Relaxed structures: Fm-3m LaS(100) on Pm-3m ScAl3(100)

1 cell of LaS(100) on 1 of ScAl3(100), with [01-1] along [010]; the film is strained by −1.6% and −1.6% in the plane and +0.7% along its normal. The learned potential PET-MAD placed the film on the substrate, for up to three pairs of terminations. DFT then relaxed up to 6 Å on each side of the interface, with the rest of the substrate held and the rest of the film rigid, and the same atoms of each slab alone.

The interface (9 Al, 4 La, 4 S and 3 Sc atoms), relaxed in r2SCAN+rVV10:
20
Lattice="4.0794 0 0 0 4.0794 0 0 0 35.84" pbc="T T F"
Al 2.038 0.002 6.844
Al 0.001 2.037 6.845
Al 2.039 2.041 8.886
Sc 4.077 4.078 8.945
Al 2.04 0.001 10.974
Al 4.077 2.039 10.974
Al 2.039 2.039 13.028
Sc 0 4.079 13.027
Al 0 2.039 15.106
Al 2.04 4.079 15.106
Al 2.04 2.039 16.937
Sc 0 4.078 17.331
La 2.042 2.037 20.047
S 0.002 4.077 20.021
S 2.043 2.035 22.983
La 0.003 4.075 22.986
La 2.044 2.035 25.912
S 0.003 4.075 25.906
La 0.003 4.077 28.73
S 2.043 2.037 28.984

The strained slab of Fm-3m LaS(100) alone (4 La and 4 S atoms), relaxed in r2SCAN+rVV10:
8
Lattice="4.0794 0 0 0 4.0794 0 0 0 22.4" pbc="T T F"
S 0.006 4.074 6.679
La 2.046 2.034 6.956
S 2.046 2.032 9.759
La 0.006 4.072 9.75
La 2.048 2.03 12.666
S 0.007 4.07 12.659
La 0.007 4.071 15.484
S 2.047 2.032 15.737

The interface (9 Al, 4 La, 4 S and 3 Sc atoms), relaxed in r2SCAN+rVV10:
20
Lattice="4.0794 0 0 0 4.0794 0 0 0 35.84" pbc="T T F"
Al 2.039 2.045 6.733
Sc 0 0.003 6.755
Al 2.042 0.006 8.762
Al 0 2.043 8.761
Sc 0 0.001 10.836
Al 2.041 2.042 10.829
Al 2.04 0.002 12.866
Al 0.001 2.041 12.866
Sc 0.001 0.001 14.917
Al 2.041 2.041 15.026
Al 2.042 0.002 17.036
Al 0.002 2.041 17.036
La 0.004 0.002 19.687
S 2.044 2.042 20.324
S 0.006 0.004 22.996
La 2.045 2.043 23.135
La 0.006 0.004 26.039
S 2.045 2.044 26.033
La 2.045 2.046 28.857
S 0.006 0.006 29.111
